Relaxed point defects in Mo36N19 (Cm)

Each is one defect in a periodic cell, named by the atoms that it adds and removes. Nearby atoms may have rearranged, and its site needn't be the most stable one. Unless it was free, the lattice is the bulk crystal's, which may come from another functional.

One N vacancy (Mo72N37), relaxed in r2SCAN:
109
Lattice="-8.8924 3.0113 0.0001 0 12.0452 0 -0.0148 -6.0226 -12.1652" pbc="T T T"
Mo -2.967 -4.465 -12.152
Mo -2.978 -1.557 -12.157
Mo -5.936 -1.47 -12.152
Mo -2.979 1.552 -12.16
Mo -2.97 4.468 -12.154
Mo -5.936 7.495 -12.15
Mo -8.9 7.579 -12.151
Mo -8.897 -1.559 -12.147
Mo -4.559 -3.016 -10.319
Mo -7.533 -0.011 -10.324
Mo -1.618 -0.002 -10.341
Mo -7.252 3.013 -10.311
Mo -4.56 3.011 -10.339
Mo -7.531 6.03 -10.327
Mo -1.609 6.021 -10.321
Mo -1.307 -3.012 -10.065
Mo -4.288 0.002 -10.093
N -8.876 1.626 -10.053
Mo -1.311 3.016 -10.076
N -8.88 4.397 -10.057
Mo -4.288 6.02 -10.081
Mo -7.246 9.034 -10.127
N -8.862 -1.641 -10.002
N -2.93 -1.639 -10.012
N -5.893 -1.383 -10.012
N -5.9 1.376 -10.043
N -2.93 1.636 -10.018
N -2.935 4.39 -10.008
N -5.902 4.647 -10.042
N -5.897 7.401 -10.01
N -8.862 7.661 -10.004
N -2.93 7.652 -10.003
N -7.379 3.015 -8.189
N -7.41 -0.024 -8.092
N -1.504 0.002 -8.109
N -4.44 3.009 -8.099
N -7.412 6.047 -8.092
N -1.48 6.022 -8.092
N -4.444 9.034 -8.09
Mo -5.903 -1.475 -7.852
Mo -2.938 -1.528 -7.858
Mo -0.023 -1.531 -7.883
Mo -5.858 1.421 -7.86
Mo -2.953 1.526 -7.866
Mo -0.026 1.531 -7.884
Mo -2.968 4.503 -7.862
Mo -5.858 4.603 -7.862
Mo -5.91 7.501 -7.854
Mo -8.89 7.535 -7.843
Mo -2.952 7.545 -7.849
Mo -8.885 10.531 -7.846
Mo -4.426 -0.002 -6.108
Mo -7.383 3.011 -6.069
Mo -1.477 3.012 -6.117
Mo -4.432 6.027 -6.11
Mo -7.395 9.035 -6.11
Mo -1.47 9.033 -6.119
Mo -7.412 0.01 -6.008
Mo -1.469 0.006 -6.023
Mo -4.446 3.009 -6.013
Mo -7.413 6.013 -6.007
Mo -1.484 6.018 -6.018
Mo -4.445 9.036 -6.016
Mo -8.886 1.53 -4.272
Mo -5.926 1.496 -4.266
Mo -2.956 1.521 -4.276
Mo -8.886 4.494 -4.27
Mo -5.926 4.524 -4.269
Mo -2.959 4.503 -4.276
Mo -8.891 7.546 -4.283
Mo -5.922 7.514 -4.278
Mo -2.964 7.547 -4.276
Mo -8.894 10.52 -4.284
Mo -2.964 10.517 -4.277
Mo -5.922 10.559 -4.276
N -4.433 0.003 -4.034
N -7.396 3.012 -3.983
N -1.467 3.011 -4.039
N -4.435 6.021 -4.037
N -7.397 9.035 -4.034
N -1.469 9.034 -4.042
N -5.951 1.382 -2.12
N -0.028 1.378 -2.119
N -2.982 1.64 -2.125
N -2.984 4.387 -2.129
N -5.952 4.642 -2.124
N -0.02 4.648 -2.136
N -5.955 7.398 -2.136
N -0.024 7.402 -2.139
N -2.993 7.655 -2.132
Mo -4.606 9.032 -2.051
N -2.995 10.411 -2.127
N -5.95 10.671 -2.135
N -0.028 10.663 -2.123
Mo -1.638 -0.003 -2.031
Mo -4.596 3.012 -2.038
Mo -7.567 6.02 -2.027
Mo -1.633 6.024 -2.045
Mo -7.565 12.045 -2.038
Mo -7.289 3.011 -1.803
Mo -1.354 3.013 -1.819
Mo -4.308 6.016 -1.821
Mo -7.274 9.037 -1.806
Mo -1.362 9.036 -1.821
Mo -4.305 12.056 -1.817
Mo -5.912 7.448 -0.002
Mo -8.882 7.559 -0.001
Mo -8.885 10.51 -0.003
Mo -5.909 10.615 -0.002
